Relaxed point defects in C2B9N9 (Cm)

Each is one defect in a periodic cell, named by the atoms that it adds and removes. Nearby atoms may have rearranged, and its site needn't be the most stable one. Unless it was free, the lattice is the bulk crystal's, which may come from another functional.

B in place of one N atom (B82C18N80, charge +2), loosely relaxed in r2SCAN+rVV10:
180
Lattice="-7.5737 0 4.3074 4.9195 0 8.3872 2.4597 18.7349 4.1936" pbc="T T T"
C -0.223 0.001 1.461
N -0.266 2.452 1.533
C -0.398 1.219 2.176
B -0.45 3.725 2.237
B -0.464 6.233 2.22
N -4.225 0 3.555
C -0.725 1.214 3.556
N -4.21 2.509 3.571
N -0.765 3.74 3.642
N -0.762 6.231 3.632
N -0.751 8.732 3.621
C -0.893 0.001 4.232
B -4.334 1.252 4.249
C -7.483 0.002 4.345
B -0.928 2.495 4.313
B -4.299 3.75 4.302
B -0.926 4.995 4.336
B 2.447 6.238 4.26
B -4.258 6.251 4.333
B -0.907 7.488 4.33
B 2.441 8.742 4.275
B -0.898 9.984 4.318
B 2.439 11.241 4.291
B -0.909 12.479 4.299
B 2.443 13.735 4.305
B 2.486 16.231 4.305
C -1.274 0.001 5.643
N -4.436 1.249 5.688
N 2.375 1.234 5.714
N -1.293 2.433 5.742
N -4.543 3.733 5.733
N 2.217 3.734 5.666
N -1.234 4.96 5.749
N -4.548 6.24 5.748
N 2.157 6.241 5.671
N -1.197 7.475 5.743
N 2.151 8.749 5.687
N -1.187 9.981 5.731
N 2.146 11.256 5.702
N -1.205 12.481 5.71
N 2.147 13.768 5.715
N -1.259 14.977 5.68
N 2.184 16.285 5.723
N -4.537 8.747 5.767
C -1.481 1.217 6.348
B -4.584 2.479 6.421
B 2.087 2.506 6.389
B -4.688 4.991 6.442
B 2.02 4.999 6.371
B 2.004 7.499 6.383
B -1.339 8.733 6.442
B 1.998 10 6.399
B -1.344 11.232 6.426
B 1.99 12.503 6.411
B -1.383 13.727 6.401
B 1.999 15.011 6.427
B -1.455 16.226 6.36
C 2.055 17.518 6.369
B -1.423 3.731 6.459
B -1.36 6.233 6.452
B -4.692 7.494 6.46
B -4.688 9.997 6.476
B -4.694 12.499 6.491
C 1.726 17.523 7.747
N 1.697 -0.002 7.769
C -1.887 1.209 7.755
N 1.696 2.498 7.765
N 1.707 4.999 7.775
N 1.713 7.501 7.794
N 1.707 10.003 7.811
N -1.637 11.235 7.839
N 1.689 12.506 7.823
N -1.68 13.735 7.813
N 1.681 14.997 7.832
N -1.766 16.226 7.765
N -4.786 2.444 7.871
N -1.707 3.741 7.866
N -4.962 4.972 7.859
N -1.64 6.235 7.865
N -4.984 7.487 7.871
N -1.628 8.735 7.854
N -4.982 9.995 7.887
N -4.986 12.497 7.901
N -4.968 14.988 7.916
B -1.89 17.482 8.443
C -1.926 0.006 8.507
B 1.512 1.253 8.464
B 4.957 2.506 8.502
B 1.535 3.757 8.47
B 4.909 5.002 8.502
B 1.558 6.254 8.49
B 4.9 7.495 8.487
B 1.562 8.751 8.509
B 4.898 9.993 8.471
B 1.548 11.248 8.52
B -1.805 12.484 8.53
B 4.895 12.495 8.455
B 1.52 13.743 8.526
B -1.857 14.985 8.496
B 1.515 16.243 8.502
B -1.904 2.519 8.562
B -5.05 3.73 8.569
B -1.804 5.003 8.575
B -1.782 7.493 8.565
B -1.783 9.987 8.552
B -4.73 1.29 8.704
N 1.14 1.254 9.846
N 1.212 3.756 9.871
N 4.615 4.969 9.912
N 1.26 6.253 9.9
N 4.607 7.48 9.898
N 1.273 8.755 9.921
N 4.608 9.985 9.882
N 1.258 11.262 9.933
N -2.097 12.495 9.943
N 4.606 12.491 9.866
N 1.208 13.778 9.939
N -2.105 15.001 9.926
N 4.659 14.995 9.861
N 1.139 16.306 9.929
N -2.003 17.486 9.881
N 4.825 17.489 9.913
C -2.019 0.002 9.966
N -2.086 2.453 9.991
N -2.084 4.972 9.985
N -2.076 7.481 9.975
N -2.078 9.988 9.963
B 0.981 -0.001 10.54
C 0.954 17.521 10.536
B -1.716 18.733 10.518
B 1.016 2.508 10.553
B 1.085 5.006 10.591
B 1.118 7.503 10.616
B 4.458 8.735 10.595
B 1.119 10.003 10.632
B 4.458 11.234 10.579
B 1.09 12.505 10.643
B -2.245 13.743 10.637
B 4.466 13.733 10.566
B 1.009 15.007 10.647
B 4.53 16.222 10.585
B -2.151 16.255 10.617
B 4.618 18.73 10.619
C -2.163 1.223 10.666
B -2.22 3.735 10.708
B -2.229 6.238 10.687
B -2.228 8.739 10.673
B -2.237 11.241 10.656
C 0.506 17.535 11.936
N 0.79 5 12.004
N 0.825 7.501 12.029
N 0.83 10.002 12.044
N 4.17 11.233 11.99
N 4.155 13.733 11.971
N 4.14 16.233 11.961
C -2.423 1.218 12.05
N -2.499 3.749 12.113
N -2.522 6.239 12.097
N -2.523 8.74 12.083
N -2.531 11.247 12.067
N 0.812 12.504 12.055
N -2.521 13.76 12.053
N 0.723 14.999 12.053
N -2.352 16.286 12.067
B -1.075 18.686 12.054
B 0.677 8.749 12.743
B 3.981 14.975 12.666
B 0.513 16.223 12.747
B 3.963 17.479 12.658
B 0.674 11.244 12.756
B 0.64 13.736 12.765
B -2.612 15.002 12.763
B -2.262 17.439 12.908
N 3.592 17.479 14.04
N 0.382 11.255 14.166
N 0.365 13.765 14.175
N 0.352 16.285 14.179
B 0.226 15.003 14.897
C 0.285 17.515 14.857
C 0.028 17.52 16.24

B in place of one N atom (B82C18N80, charge -2), loosely relaxed in r2SCAN+rVV10:
180
Lattice="-7.5737 0 4.3074 4.9195 0 8.3872 2.4597 18.7349 4.1936" pbc="T T T"
N -0.256 2.41 1.516
B 0.514 4.967 1.673
C -0.447 1.193 2.133
B -3.85 0.008 2.231
B -0.184 3.684 2.294
B -0.178 6.264 2.285
C -0.754 1.196 3.525
N -4.135 -0.001 3.641
N -4.094 2.496 3.647
N -0.757 3.723 3.64
N -0.749 6.261 3.639
N -0.776 8.752 3.615
B -4.271 1.254 4.35
B 2.354 1.264 4.255
B -0.949 2.489 4.299
B 2.389 3.77 4.26
B -0.906 4.992 4.31
B 2.409 6.228 4.264
B -0.948 7.489 4.319
B 2.424 8.733 4.268
B -0.909 9.99 4.314
B 2.458 11.237 4.274
B -0.877 12.493 4.316
B 2.47 13.736 4.277
B 2.466 16.232 4.262
B -4.285 3.749 4.365
B -4.282 6.25 4.366
C 2.165 18.71 5.599
N 2.072 1.255 5.675
N -1.264 2.438 5.72
N -4.607 3.741 5.743
N 2.148 3.751 5.695
N -1.26 4.968 5.719
N -4.621 6.263 5.741
N 2.171 6.25 5.7
N -1.263 7.492 5.729
N 2.15 8.75 5.69
N -1.203 9.994 5.728
N 2.165 11.251 5.688
N -1.166 12.493 5.73
N 2.177 13.755 5.688
N -1.18 14.992 5.727
N 2.169 16.264 5.682
N -4.566 1.248 5.758
N -4.505 8.756 5.768
C 2.022 17.507 6.33
B 1.929 0.012 6.378
C -1.37 1.207 6.365
B -4.745 2.52 6.445
B 1.964 2.508 6.388
B -1.433 3.719 6.422
B -5.234 4.998 6.355
B 2.012 4.999 6.401
B -1.427 6.225 6.415
B -4.72 7.479 6.449
B 2.015 7.49 6.397
B -1.384 8.736 6.429
B 2.012 9.993 6.391
B -1.33 11.238 6.432
B 2.024 12.498 6.393
B -1.318 13.743 6.431
B 2.023 15.006 6.399
B -1.357 16.247 6.426
B -4.738 0.011 6.457
B -4.665 9.993 6.468
B -4.658 12.502 6.47
C 1.734 17.504 7.715
N 1.644 0.004 7.792
C -1.655 1.203 7.751
N 1.669 2.502 7.801
N -1.72 3.74 7.829
N 1.704 5.002 7.811
N -1.714 6.24 7.827
N 1.722 7.501 7.811
N -1.669 8.745 7.84
N 1.727 9.999 7.806
N -1.618 11.244 7.845
N 1.736 12.494 7.806
N -1.608 13.742 7.844
N 1.733 14.979 7.806
N -1.65 16.238 7.837
N -5.053 0.005 7.865
N -5.077 2.503 7.861
N -5.062 5.001 7.879
N -5.036 7.5 7.869
N -4.977 9.997 7.878
N -4.953 12.492 7.882
N -4.954 14.98 7.881
C 1.571 18.724 8.397
B 1.503 1.256 8.5
B -1.849 2.491 8.515
B 4.932 2.5 8.467
B 1.546 3.754 8.513
B -1.881 4.991 8.528
B 1.571 6.246 8.519
B -1.847 7.486 8.532
B 4.944 7.476 8.488
B 1.579 8.743 8.513
B -1.789 9.989 8.547
B 4.911 9.988 8.471
B 1.585 11.242 8.51
B -1.758 12.491 8.549
B 4.93 12.494 8.472
B 1.587 13.738 8.511
B -1.775 14.994 8.545
B 4.91 14.998 8.467
B 1.579 16.234 8.493
B -1.824 17.495 8.539
B 4.843 17.501 8.457
C 1.269 18.725 9.832
N 1.218 1.251 9.912
N -2.138 2.438 9.933
N 1.24 3.751 9.918
N -2.149 4.969 9.935
N 1.258 6.252 9.923
N -2.135 7.494 9.939
N 4.658 7.521 9.903
N 1.29 8.755 9.924
N 4.602 10.007 9.879
N 1.296 11.254 9.923
N 4.637 12.499 9.884
N 1.297 13.759 9.923
N 4.62 14.995 9.881
N 1.285 16.272 9.917
N -2.121 17.486 9.949
N 4.546 17.491 9.869
N -2.076 9.992 9.958
N -2.046 12.492 9.962
N -2.064 14.99 9.958
C -2.242 1.209 10.595
B 1.098 2.503 10.627
B 1.096 5 10.633
B -2.28 6.233 10.646
B 1.138 7.496 10.633
B 4.453 8.746 10.586
B 1.147 9.998 10.63
B 4.471 11.245 10.586
B 1.149 12.502 10.627
B 4.484 13.747 10.587
B 1.142 15.012 10.631
B 4.437 16.25 10.579
C 1.136 17.518 10.562
B -2.288 3.713 10.652
B -2.246 8.734 10.662
B -2.206 11.238 10.665
B -2.201 13.743 10.664
B -2.244 16.247 10.656
C 0.852 17.511 11.948
C -2.52 1.208 11.987
N 0.768 5.002 12.027
N 0.853 7.506 12.039
N 0.86 10.003 12.041
N 4.181 11.248 12
N 0.859 12.496 12.039
N 4.194 13.745 12.001
N 0.852 14.984 12.039
N 4.147 16.242 11.992
N -2.504 3.731 12.052
N -2.489 6.248 12.051
N -2.518 8.743 12.076
N -2.498 11.246 12.076
N -2.493 13.744 12.076
N -2.541 16.242 12.067
C 0.687 18.726 12.632
B 0.707 8.743 12.746
B 0.71 11.243 12.744
B 0.706 13.74 12.742
B 4.026 14.998 12.7
B 0.698 16.236 12.727
B 3.968 17.498 12.692
B -2.377 4.991 12.801
N 0.404 16.273 14.148
N 3.678 17.489 14.104
C 0.391 18.728 14.064
N 0.415 11.255 14.155
N 0.414 13.76 14.153
C 0.257 17.518 14.795
B 0.258 15.011 14.862
C -0.031 17.508 16.177
C -0.188 18.724 16.862

B in place of one N atom (B82C18N80, charge +1, atomic moments summing to 0.7 μB), loosely relaxed in r2SCAN+rVV10:
180
Lattice="-7.5737 0 4.3074 4.9195 0 8.3872 2.4597 18.7349 4.1936" pbc="T T T"
C -0.195 0.008 1.46
N -0.144 2.457 1.551
C -0.301 1.223 2.194
B -0.396 6.229 2.232
B -0.321 3.724 2.26
C -0.595 1.215 3.579
N -4.045 2.505 3.61
N -0.684 6.234 3.645
N -0.768 8.728 3.618
N -0.605 3.747 3.669
C -0.826 0.006 4.244
C -7.459 0.009 4.34
B -4.214 1.251 4.294
B -0.746 2.5 4.35
B -4.148 3.748 4.336
B -4.183 6.253 4.345
B -0.872 7.485 4.336
B 2.427 8.75 4.265
B -0.954 9.979 4.311
B 2.351 11.253 4.262
B 2.325 13.75 4.268
B 2.405 16.248 4.275
B -0.789 4.996 4.362
C -1.196 0.014 5.663
N -4.345 1.247 5.728
N 2.443 1.213 5.702
N 2.343 3.731 5.693
N 2.232 6.244 5.683
N -1.158 7.476 5.749
N 2.135 8.755 5.677
N -1.242 9.976 5.723
N 2.055 11.265 5.674
N -1.315 12.476 5.701
N 2.026 13.778 5.677
N -1.36 14.974 5.681
N 2.106 16.292 5.694
N -1.05 2.456 5.778
N -4.389 3.739 5.765
N -1.068 4.97 5.777
N -4.471 6.247 5.76
N -4.555 8.756 5.754
C -1.263 1.238 6.409
B 2.199 2.481 6.398
B 2.129 4.993 6.39
B 2.032 7.501 6.383
B -1.35 8.73 6.44
B 1.942 10.008 6.378
B -1.43 11.227 6.415
B 1.878 12.516 6.378
B -1.493 13.726 6.394
B 1.892 15.025 6.396
B -1.507 16.229 6.372
C 2.032 17.528 6.355
B -4.437 2.484 6.466
B -1.187 3.732 6.499
B -4.567 4.994 6.466
B -1.258 6.232 6.469
B -4.662 7.501 6.46
B -4.745 10.008 6.454
C 1.708 17.534 7.733
C -1.534 1.24 7.8
N 1.83 2.487 7.788
N 1.821 4.997 7.797
N 1.739 7.503 7.795
N 1.647 10.01 7.79
N -1.726 11.23 7.826
N 1.571 12.514 7.788
N -1.792 13.73 7.805
N 1.563 15.009 7.797
N -1.814 16.229 7.779
N -1.692 18.732 7.785
N -4.643 2.469 7.909
N -1.45 3.758 7.91
N -4.847 4.985 7.882
N -1.549 6.24 7.88
N -4.954 7.497 7.873
N -1.644 8.733 7.851
N -5.039 10.005 7.867
N -5.098 12.508 7.865
N -5.081 15.002 7.88
B 4.747 12.472 8.435
B 4.759 14.964 8.433
C -1.901 0.055 8.473
B 1.612 1.238 8.481
B 1.67 3.745 8.494
B 1.629 6.252 8.5
B 4.922 7.487 8.49
B 1.542 8.756 8.496
B -1.839 9.983 8.542
B 4.834 9.979 8.462
B 1.454 11.258 8.491
B -1.916 12.479 8.517
B 1.396 13.758 8.491
B -1.96 14.984 8.495
B 1.435 16.259 8.482
B -1.909 17.485 8.479
B -1.604 2.521 8.6
B -4.916 3.736 8.595
B -1.651 5.006 8.602
B -5.051 6.244 8.579
B -1.75 7.491 8.571
B -4.601 1.277 8.691
N 4.461 12.471 9.848
N 4.46 14.964 9.844
C -2.027 0.023 9.937
N 1.271 1.246 9.879
N 1.361 3.751 9.901
N 4.714 4.97 9.928
N 1.331 6.254 9.912
N 4.63 7.475 9.901
N 1.25 8.761 9.909
N 4.544 9.974 9.874
N 1.161 11.273 9.904
N -2.22 12.481 9.926
N 1.082 13.793 9.902
N -2.246 14.988 9.914
N 1.053 16.32 9.898
N 4.723 17.438 9.905
N -2.101 17.485 9.91
N -1.914 2.464 10.015
N -1.956 4.975 10.008
N -2.048 7.479 9.98
N -2.139 9.98 9.952
B 4.3 13.716 10.549
C 0.925 17.552 10.525
B 1.17 2.499 10.589
B 1.201 5.002 10.612
B 1.142 7.507 10.614
B 4.439 8.727 10.593
B 1.056 10.014 10.61
B -2.336 11.23 10.641
B 4.356 11.223 10.566
B 0.973 12.523 10.606
B -2.398 13.731 10.619
B 0.892 15.036 10.61
B -2.285 16.237 10.633
B 4.371 16.205 10.566
B -1.788 18.723 10.587
B 4.629 18.698 10.599
C -2.07 1.233 10.673
B -2.081 3.733 10.731
B -2.157 6.234 10.698
B -2.247 8.732 10.669
C 0.433 17.579 11.907
N 0.91 5.001 12.027
N 0.849 7.505 12.027
N 0.766 10.011 12.023
N 4.073 11.225 11.98
N 0.691 12.519 12.02
N -2.708 13.722 12.028
N 4.009 13.721 11.96
N 0.608 15.024 12.02
N 4.012 16.219 11.955
N 4.189 18.721 11.964
C -2.332 1.221 12.059
N -2.375 3.752 12.134
N -2.458 6.237 12.107
N -2.544 8.731 12.08
N -2.636 11.226 12.051
N -2.53 16.211 12.066
B -1.276 18.498 12.166
B 0.658 8.756 12.729
B 0.58 11.26 12.724
B 3.892 12.472 12.676
B 0.517 13.76 12.725
B 3.851 14.969 12.66
B 0.414 16.261 12.709
B 3.933 17.475 12.658
B -2.495 2.506 12.828
B -2.568 4.999 12.825
B -2.274 17.354 12.914
N 0.288 11.266 14.136
N 0.242 13.781 14.138
N 0.27 16.302 14.147
N 3.593 17.478 14.054
B 0.114 12.515 14.841
C 0.237 17.536 14.828
B 3.511 18.731 14.765
B 0.117 15.026 14.86
C -0.01 17.534 16.214

B in place of one N atom (B82C18N80, charge -1, atomic moments summing to 0.5 μB), loosely relaxed in r2SCAN+rVV10:
180
Lattice="-7.5737 0 4.3074 4.9195 0 8.3872 2.4597 18.7349 4.1936" pbc="T T T"
N -0.256 2.391 1.516
B 0.307 4.965 1.626
C -0.454 1.172 2.132
B -3.876 0.01 2.225
B -0.222 3.639 2.305
B -0.2 6.307 2.301
C -0.756 1.184 3.523
N -4.165 0.005 3.635
N -4.107 2.501 3.646
N -0.769 8.762 3.618
N -0.738 3.71 3.66
N -0.719 6.274 3.662
B -4.294 1.254 4.344
B 2.37 1.258 4.262
B -0.934 2.47 4.311
B 2.455 3.756 4.28
B -0.876 4.992 4.321
B 2.48 6.244 4.285
B -0.926 7.507 4.334
B 2.447 8.742 4.276
B -0.913 10.003 4.315
B 2.443 11.24 4.274
B -0.896 12.502 4.316
B 2.445 13.732 4.276
B 2.441 16.225 4.257
B -4.217 3.749 4.362
B -4.2 6.25 4.366
C 2.148 18.697 5.596
N 2.069 1.258 5.673
N -1.24 2.431 5.729
N 2.149 3.753 5.691
N -1.22 4.969 5.729
N 2.174 6.251 5.696
N -1.234 7.499 5.74
N 2.149 8.748 5.688
N -1.204 10.003 5.728
N 2.15 11.247 5.686
N -1.184 12.5 5.729
N 2.153 13.75 5.687
N -1.201 14.997 5.725
N 2.144 16.256 5.678
N -4.586 1.253 5.755
N -4.465 3.744 5.776
N -4.456 6.258 5.778
N -4.51 8.752 5.769
C 2 17.494 6.326
B 1.917 0.012 6.378
C -1.361 1.194 6.365
B 1.956 2.505 6.386
B -1.386 3.714 6.431
B 2.012 5 6.399
B -1.378 6.231 6.426
B 2.01 7.495 6.396
B -1.367 8.748 6.432
B 1.998 9.994 6.391
B -1.341 11.248 6.433
B 2.003 12.495 6.391
B -1.338 13.749 6.431
B 1.998 14.999 6.397
B -1.38 16.25 6.423
B -4.759 0.01 6.455
B -4.691 2.504 6.465
B -4.69 5 6.469
B -4.648 7.495 6.473
B -4.678 9.995 6.468
B -4.683 12.499 6.467
C -1.647 1.193 7.747
C 1.713 17.498 7.712
N 1.627 0.008 7.789
N 1.658 2.505 7.796
N -1.682 3.736 7.834
N 1.703 5.002 7.806
N -1.672 6.241 7.834
N 1.713 7.5 7.807
N -1.657 8.753 7.84
N 1.707 9.996 7.803
N -1.632 11.25 7.845
N 1.712 12.489 7.803
N -1.628 13.747 7.844
N 1.707 14.973 7.804
N -1.674 16.244 7.834
N -5.061 0.007 7.864
N -5.011 2.506 7.874
N -4.908 5.001 7.905
N -4.961 7.498 7.884
N -4.981 9.996 7.878
N -4.977 12.49 7.878
N -4.98 14.975 7.878
C 1.56 18.713 8.397
B 1.486 1.257 8.496
B -1.825 2.48 8.513
B 4.928 2.488 8.462
B 1.543 3.753 8.508
B -1.83 4.99 8.532
B 1.57 6.247 8.514
B -1.819 7.495 8.531
B 4.947 7.487 8.482
B 1.562 8.744 8.51
B -1.794 9.998 8.548
B 4.896 9.997 8.467
B 1.561 11.24 8.508
B -1.776 12.498 8.548
B 4.908 12.5 8.469
B 1.561 13.732 8.509
B -1.797 14.999 8.542
B 4.889 15.001 8.466
B 1.556 16.226 8.49
B -1.851 17.498 8.534
B 4.829 17.5 8.455
C 1.263 18.714 9.832
N 1.196 1.255 9.907
N -2.127 2.431 9.926
N 1.249 3.753 9.919
N -2.122 4.968 9.933
N 1.272 6.251 9.923
N -2.12 7.499 9.932
N 4.673 7.541 9.905
N 1.272 8.75 9.921
N 4.589 10.02 9.877
N 1.27 11.25 9.92
N 4.614 12.508 9.881
N 1.271 13.754 9.92
N 4.601 15.001 9.879
N 1.263 16.266 9.914
N -2.148 17.492 9.944
N 4.534 17.495 9.867
N -2.087 9.999 9.957
N -2.066 12.499 9.96
N -2.086 14.997 9.955
C -2.245 1.199 10.588
B 1.088 2.503 10.62
B -2.267 3.704 10.637
B 1.13 5 10.631
B -2.259 6.24 10.632
B 1.135 7.496 10.629
B 4.454 8.768 10.587
B 1.124 9.996 10.625
B 4.453 11.259 10.583
B 1.122 12.499 10.624
B 4.462 13.755 10.585
B 1.117 15.006 10.63
B 4.42 16.254 10.578
C 1.12 17.507 10.562
B -2.248 8.74 10.656
B -2.225 11.247 10.663
B -2.223 13.75 10.661
B -2.267 16.25 10.653
C 0.834 17.507 11.947
C -2.529 1.199 11.978
N -2.49 3.718 12.034
N 0.85 5.002 12.044
N -2.476 6.258 12.035
N 0.856 7.502 12.042
N 0.836 9.998 12.037
N 4.165 11.257 11.998
N 0.832 12.491 12.036
N 4.173 13.751 11.999
N 0.827 14.977 12.036
N 4.129 16.247 11.99
N -2.527 8.75 12.07
N -2.519 11.252 12.073
N -2.516 13.75 12.073
N -2.561 16.245 12.064
C 0.678 18.72 12.63
B -2.405 4.99 12.744
B 0.698 8.745 12.744
B 0.683 11.241 12.741
B 0.68 13.734 12.74
B 4.006 15.002 12.698
B 0.676 16.228 12.723
B 3.949 17.5 12.689
N 0.381 16.266 14.143
N 3.655 17.493 14.1
C 0.379 18.716 14.062
N 0.389 11.251 14.152
N 0.389 13.754 14.151
C 0.237 17.506 14.791
B 0.233 15.004 14.86
C -0.053 17.504 16.174
C -0.205 18.718 16.857

N in place of one B atom (B80C18N82, charge +2), loosely relaxed in r2SCAN+rVV10:
180
Lattice="-7.5737 0 4.3074 4.9195 0 8.3872 2.4597 18.7349 4.1936" pbc="T T T"
C 0.001 0.009 0.008
N -0.287 2.433 1.395
C -0.431 1.206 2.102
B -0.456 3.736 2.167
B -0.459 6.235 2.197
C -0.719 1.23 3.484
N -4.141 -0.002 3.643
N -4.136 2.502 3.643
N -0.746 3.73 3.563
N -0.748 6.224 3.6
N -0.743 8.722 3.61
C -0.869 0.017 4.191
B -4.284 1.247 4.348
B 2.404 1.247 4.269
B -0.891 2.499 4.273
B 2.441 3.756 4.277
B -0.898 4.985 4.293
B 2.454 6.262 4.284
B -0.896 7.48 4.313
B 2.452 8.763 4.289
B -0.891 9.976 4.318
B 2.445 11.26 4.289
B -0.892 12.473 4.317
B 2.435 13.752 4.288
B 2.438 16.25 4.266
B -4.255 3.757 4.353
B -4.235 6.262 4.361
C -1.167 0.013 5.625
C 2.176 18.722 5.598
N 2.11 1.25 5.682
N -1.185 2.454 5.692
N 2.156 3.754 5.692
N -1.189 4.96 5.703
N 2.164 6.258 5.697
N -1.187 7.466 5.723
N 2.16 8.762 5.7
N -1.183 9.97 5.729
N 2.153 11.267 5.701
N -1.183 12.474 5.729
N 2.145 13.776 5.698
N -1.195 14.978 5.727
N 2.148 16.288 5.685
N -4.59 1.25 5.757
N -4.553 3.754 5.764
N -4.529 6.259 5.773
N -4.529 8.764 5.776
C -1.319 1.226 6.349
C 2.017 17.5 6.337
B 1.977 2.501 6.387
B -1.341 3.721 6.413
B 2.008 5.01 6.396
B -1.34 6.219 6.421
B 2.011 7.513 6.403
B -1.336 8.721 6.432
B 2.006 10.014 6.405
B -1.333 11.222 6.434
B 1.999 12.513 6.405
B -1.337 13.723 6.432
B 1.993 15.011 6.408
B -1.359 16.227 6.428
B -1.387 18.731 6.424
B -4.708 2.501 6.467
B -4.681 5.011 6.474
B -4.677 7.515 6.479
B -4.682 10.017 6.481
B -4.692 12.52 6.481
C -1.609 1.222 7.738
C 1.73 17.53 7.714
N 1.668 -0.001 7.798
N 1.697 2.502 7.804
N -1.636 3.744 7.823
N 1.722 5.005 7.811
N -1.635 6.219 7.839
N 1.721 7.509 7.815
N -1.629 8.718 7.844
N 1.715 10.012 7.817
N -1.625 11.22 7.846
N 1.707 12.512 7.816
N -1.628 13.725 7.845
N 1.702 15.001 7.813
N -1.651 16.229 7.841
N -5.002 2.502 7.878
N -4.973 5.006 7.886
N -4.969 7.511 7.891
N -4.974 10.014 7.892
N -4.983 12.515 7.891
N -4.993 15.012 7.889
C -1.763 0.021 8.443
N 4.919 2.436 8.421
B 1.512 1.247 8.5
B -1.778 2.502 8.495
B 1.553 3.756 8.508
B -1.789 4.982 8.538
B 4.896 4.964 8.483
B 1.57 6.262 8.516
B -1.783 7.473 8.544
B 4.905 7.46 8.468
B 1.567 8.762 8.521
B -1.777 9.97 8.55
B 4.911 9.964 8.472
B 1.56 11.259 8.522
B -1.776 12.47 8.55
B 4.912 12.468 8.473
B 1.553 13.748 8.524
B -1.787 14.973 8.546
B 4.9 14.972 8.469
B 1.558 16.239 8.499
B -1.82 17.479 8.542
B 4.867 17.479 8.463
C -2.064 0.036 9.889
N 1.221 1.25 9.913
N -2.076 2.455 9.931
N 1.266 3.753 9.923
N 4.61 4.961 9.87
N 1.279 6.258 9.929
N 4.615 7.464 9.876
N 1.276 8.763 9.933
N 4.62 9.968 9.883
N 1.268 11.269 9.933
N 4.621 12.473 9.884
N 1.26 13.78 9.933
N 4.612 14.978 9.882
N 1.263 16.297 9.921
N 4.574 17.481 9.876
N -2.086 4.942 9.967
N -2.077 7.453 9.959
N -2.07 9.963 9.962
N -2.068 12.47 9.961
N -2.079 14.976 9.959
N -2.118 17.48 9.952
C -2.214 1.254 10.595
B 1.09 2.5 10.619
B -2.23 3.695 10.641
B 1.122 5.01 10.629
B 1.127 7.514 10.635
B 4.467 8.724 10.587
B 1.122 10.015 10.638
B 4.471 11.221 10.588
B 1.113 12.517 10.638
B 4.467 13.722 10.587
B 1.106 15.024 10.64
B 4.441 16.227 10.582
C 1.133 17.528 10.559
B 4.413 18.731 10.578
B -2.231 6.212 10.658
B -2.223 8.714 10.662
B -2.218 11.217 10.665
B -2.222 13.72 10.663
B -2.244 16.226 10.659
B -2.267 18.73 10.658
C -2.506 1.269 12.021
N 0.826 5.006 12.041
N 0.835 7.51 12.047
N 0.829 10.014 12.049
N 4.179 11.223 12
N 0.819 12.517 12.049
N 4.174 13.726 11.999
N 0.81 15.012 12.048
N 4.149 16.23 11.995
C 0.84 17.543 11.95
N -2.527 3.656 12.092
N -2.523 6.183 12.07
N -2.515 8.704 12.074
N -2.511 11.215 12.077
N -2.514 13.722 12.075
N -2.537 16.228 12.071
N -2.564 18.732 12.068
B 4.013 14.975 12.7
B 0.667 16.257 12.721
B 3.977 17.48 12.694
B 0.683 8.764 12.752
B 0.675 11.262 12.753
B 0.663 13.756 12.751
N 3.686 17.482 14.108
N 0.383 11.272 14.165
N 0.371 13.787 14.163
N 0.365 16.318 14.16
C 0.236 17.531 14.796
B 0.215 15.023 14.874
C -0.051 17.554 16.189
